Relaxed structures: P63/mmc YCuO2(10-10) on C2/c SrSiO3(100)

2 cells of YCuO2(10-10) on 1 of SrSiO3(100), with [1-210] along [010]; the film is strained by +1.2% and −4.1% in the plane and +1.6% along its normal. The learned potential PET-MAD placed the film on the substrate, for up to three pairs of terminations. DFT then relaxed up to 6 Å on each side of the interface, with the rest of the substrate held and the rest of the film rigid, and the same atoms of each slab alone.

The interface (24 Cu, 120 O, 24 Si, 24 Sr and 24 Y atoms), relaxed in r2SCAN+rVV10:
216
Lattice="7.1194 0 0 0 10.8777 0 0 0 56" pbc="T T F"
Sr 5.67 2.992 7.51
O 0.709 1.945 7.718
O 6.206 7.157 7.678
Si 6.876 6.24 8.746
Si 0.362 0.789 8.779
O 6.585 4.634 8.771
O 0.664 10.13 8.797
O 5.779 0.897 8.869
O 1.413 6.303 8.944
Sr 5.413 8.992 9.149
O 4.064 2.702 9.434
Sr 1.811 3.714 9.401
O 3.287 8.087 9.827
Si 4.756 1.405 10.096
O 0.947 1.409 10.23
Si 2.422 6.818 10.166
O 6.258 6.758 10.231
O 4.009 0.137 10.658
O 3.092 5.458 10.714
Sr 1.895 9.872 11.068
Sr 5.306 4.573 11.221
O 5.733 1.956 11.328
O 1.4 7.297 11.421
Si 0.261 1.991 11.628
Si 6.873 7.415 11.626
O 6.493 8.963 11.625
O 0.652 3.54 11.672
O 0.564 0.951 12.782
O 6.486 6.378 12.776
Sr 1.78 5.245 13.045
Sr 5.34 10.683 13.045
O 4.236 4.111 13.354
O 2.884 9.55 13.354
O 4.216 1.493 14.453
Si 3.863 3.049 14.481
O 2.903 6.932 14.453
Si 3.256 8.488 14.481
O 2.208 3.151 14.678
O 4.912 8.59 14.678
Sr 1.718 0.532 14.914
Sr 5.401 5.971 14.914
O 0.46 4.958 15.364
O 6.659 10.397 15.364
Si 1.192 3.652 15.904
O 4.501 3.652 15.904
O 2.618 9.091 15.904
Si 5.928 9.091 15.904
O 0.46 2.345 16.443
O 6.659 7.784 16.443
Sr 5.401 1.332 16.893
Sr 1.718 6.771 16.893
O 2.208 4.153 17.13
O 4.912 9.591 17.13
Si 3.863 4.255 17.326
Si 3.256 9.694 17.326
O 2.903 0.372 17.355
O 4.216 5.81 17.355
O 4.236 3.193 18.454
O 2.884 8.632 18.454
Sr 1.78 2.059 18.762
Sr 5.34 7.498 18.762
O 6.443 0.925 19.071
O 0.676 6.364 19.071
O 0.657 3.746 20.17
Si 0.303 5.302 20.198
O 6.463 9.185 20.17
Si 6.816 10.741 20.198
O 5.767 5.404 20.395
O 1.352 10.843 20.395
Sr 5.278 2.785 20.631
Sr 1.841 8.224 20.631
O 3.1 1.773 21.081
O 4.02 7.211 21.081
Si 2.368 0.466 21.621
O 6.178 0.466 21.621
O 0.942 5.905 21.621
Si 4.751 5.905 21.621
O 4.02 4.599 22.161
O 3.1 10.037 22.161
Sr 1.841 3.586 22.61
Sr 5.278 9.025 22.61
O 1.352 0.967 22.847
O 5.767 6.406 22.847
Si 6.816 1.069 23.043
Si 0.303 6.508 23.043
O 6.463 2.625 23.072
O 0.657 8.064 23.072
O 6.443 0.007 24.171
O 0.676 5.446 24.171
Sr 5.34 4.312 24.48
Sr 1.78 9.751 24.48
O 2.892 3.144 24.808
O 4.234 8.659 24.754
O 2.939 0.51 25.907
Si 3.257 2.078 25.94
Si 3.91 7.652 25.944
O 4.391 6.131 25.968
O 2.244 7.634 26.107
O 4.888 2.232 26.204
Sr 1.661 4.995 26.331
Sr 5.458 10.537 26.311
O 0.482 9.463 26.74
O 6.617 3.95 27.027
Si 1.184 8.144 27.287
O 4.434 8.486 27.312
O 2.544 2.576 27.351
Si 5.859 2.629 27.525
O 0.428 6.831 27.775
O 6.659 1.303 27.865
Sr 1.683 0.412 28.299
Sr 5.42 5.725 28.342
O 2.934 4.855 28.451
O 2.146 8.67 28.553
O 4.766 3.032 28.75
Si 3.111 3.296 28.749
Si 3.811 8.662 28.846
O 4.225 7.354 29.636
O 4.096 10.028 29.611
O 2.307 2.53 29.908
Sr 1.876 6.427 29.915
O 6.727 4.642 30.916
O 6.613 8.152 31.171
O 3.061 4.825 31.359
Cu 6.482 6.377 31.377
O 2.653 7.925 31.65
Y 4.616 8.961 31.795
Y 1.383 3.49 31.863
Y 4.891 3.799 31.981
Y 1.065 9.193 32.227
Cu 3.103 6.315 32.543
O 6.639 2.704 32.948
Cu 6.439 0.958 33.042
O 3.178 2.719 33.041
O 2.98 10.091 33.082
O 6.284 10.09 33.061
Cu 3.107 0.961 33.167
O 1.244 4.581 33.97
O 4.935 4.612 34.042
Cu 1.106 6.364 34.03
Cu 4.942 6.388 34.059
O 4.757 8.143 34.062
O 1.055 8.163 34.16
Y 3.052 3.734 35.047
Y 6.639 3.586 35.067
Y 2.959 9.048 35.076
Y 6.45 9.198 35.13
Cu 1.279 0.948 36.117
Cu 4.704 0.962 36.104
O 1.308 2.721 36.1
O 4.799 2.73 36.092
O 1.197 10.059 36.135
O 4.67 10.066 36.161
O 2.99 4.595 37.146
O 6.55 4.595 37.146
Cu 2.994 6.365 37.146
Cu 6.553 6.365 37.146
O 2.996 8.135 37.144
O 6.556 8.135 37.144
Y 1.211 3.646 38.179
Y 4.771 3.646 38.179
Y 1.216 9.085 38.179
Y 4.775 9.085 38.179
Cu 2.993 0.927 39.213
Cu 6.553 0.927 39.213
O 2.991 2.697 39.214
O 6.55 2.697 39.214
O 2.996 10.033 39.213
O 6.556 10.033 39.213
O 1.21 4.595 40.243
O 4.77 4.595 40.243
Cu 1.214 6.365 40.243
Cu 4.773 6.365 40.243
O 1.216 8.135 40.241
O 4.776 8.135 40.241
Y 2.991 3.646 41.276
Y 6.55 3.646 41.276
Y 2.996 9.085 41.276
Y 6.555 9.085 41.276
Cu 1.214 0.927 42.31
Cu 4.773 0.927 42.31
O 1.211 2.697 42.311
O 4.771 2.697 42.311
O 1.216 10.033 42.31
O 4.776 10.033 42.31
O 2.99 4.595 43.34
O 6.55 4.595 43.34
Cu 2.994 6.365 43.341
Cu 6.553 6.365 43.341
O 2.996 8.135 43.338
O 6.556 8.135 43.338
Y 1.21 3.686 44.377
Y 4.77 3.686 44.377
Y 1.217 9.046 44.377
Y 4.777 9.046 44.377
Cu 2.994 0.926 45.368
Cu 6.553 0.926 45.368
O 2.99 2.699 45.383
O 6.55 2.699 45.383
O 2.998 10.031 45.384
O 6.557 10.031 45.384
Cu 1.216 6.364 46.372
Cu 4.776 6.364 46.372
O 1.209 4.59 46.454
O 4.769 4.59 46.454
O 1.221 8.138 46.452
O 4.781 8.138 46.452
Y 2.987 3.463 47.451
Y 6.547 3.463 47.451
Y 2.996 9.265 47.451
Y 6.556 9.265 47.451
Cu 1.217 0.922 48.444
Cu 4.777 0.922 48.444
O 1.207 2.715 48.454
O 4.766 2.715 48.454
O 1.216 10.006 48.46
O 4.776 10.006 48.46

The strained slab of P63/mmc YCuO2(10-10) alone (24 Cu, 48 O and 24 Y atoms), relaxed in r2SCAN+rVV10:
96
Lattice="7.1194 0 0 0 10.8777 0 0 0 30.72" pbc="T T F"
O 2.995 4.552 6.64
O 6.554 4.552 6.64
O 2.993 8.132 6.646
O 6.554 8.131 6.646
Cu 2.994 6.342 6.651
Cu 6.555 6.342 6.651
Y 1.215 3.814 7.643
Y 4.774 3.812 7.643
Y 1.214 8.88 7.643
Y 4.773 8.876 7.644
O 2.994 2.679 8.642
O 6.555 2.679 8.642
O 2.995 10.017 8.635
O 6.552 10.017 8.635
Cu 2.995 0.909 8.706
Cu 6.553 0.909 8.707
O 1.213 4.58 9.705
O 4.773 4.578 9.704
Cu 4.774 6.35 9.727
Cu 1.214 6.351 9.725
O 1.214 8.123 9.708
O 4.774 8.122 9.709
Y 2.993 3.591 10.714
Y 6.553 3.59 10.714
Y 2.994 9.115 10.714
Y 6.554 9.116 10.714
Cu 1.214 0.914 11.752
Cu 4.774 0.914 11.752
O 1.213 2.683 11.758
O 4.772 2.683 11.758
O 1.215 10.024 11.757
O 4.774 10.024 11.757
O 2.99 4.583 12.777
O 6.55 4.583 12.777
Cu 2.994 6.353 12.777
Cu 6.553 6.353 12.777
O 2.996 8.123 12.775
O 6.556 8.123 12.775
Y 1.211 3.634 13.81
Y 4.771 3.634 13.81
Y 1.216 9.072 13.81
Y 4.776 9.072 13.81
Cu 2.994 0.914 14.844
Cu 6.553 0.914 14.844
O 2.991 2.685 14.845
O 6.55 2.685 14.845
O 2.996 10.021 14.844
O 6.556 10.021 14.844
O 1.211 4.583 15.874
O 4.77 4.583 15.874
Cu 1.214 6.353 15.874
Cu 4.773 6.353 15.874
O 1.216 8.123 15.872
O 4.776 8.123 15.872
Y 2.991 3.634 16.907
Y 6.55 3.634 16.907
Y 2.996 9.072 16.907
Y 6.555 9.072 16.907
Cu 1.214 0.914 17.941
Cu 4.773 0.914 17.941
O 1.211 2.685 17.942
O 4.771 2.685 17.942
O 1.216 10.021 17.941
O 4.776 10.021 17.941
O 2.99 4.583 18.971
O 6.55 4.583 18.971
Cu 2.994 6.353 18.971
Cu 6.553 6.353 18.971
O 2.996 8.123 18.969
O 6.556 8.123 18.969
Y 1.21 3.674 20.008
Y 4.77 3.674 20.008
Y 1.217 9.034 20.008
Y 4.777 9.034 20.008
Cu 2.994 0.914 20.998
Cu 6.553 0.914 20.998
O 2.99 2.687 21.014
O 6.55 2.687 21.014
O 2.998 10.019 21.015
O 6.558 10.019 21.015
Cu 1.216 6.352 22.003
Cu 4.776 6.352 22.003
O 1.209 4.577 22.085
O 4.769 4.577 22.085
O 1.221 8.126 22.082
O 4.781 8.126 22.082
Y 2.988 3.451 23.082
Y 6.547 3.451 23.082
Y 2.996 9.253 23.082
Y 6.556 9.253 23.082
Cu 1.217 0.91 24.075
Cu 4.777 0.91 24.075
O 1.207 2.703 24.085
O 4.767 2.703 24.085
O 1.216 9.994 24.09
O 4.776 9.994 24.09
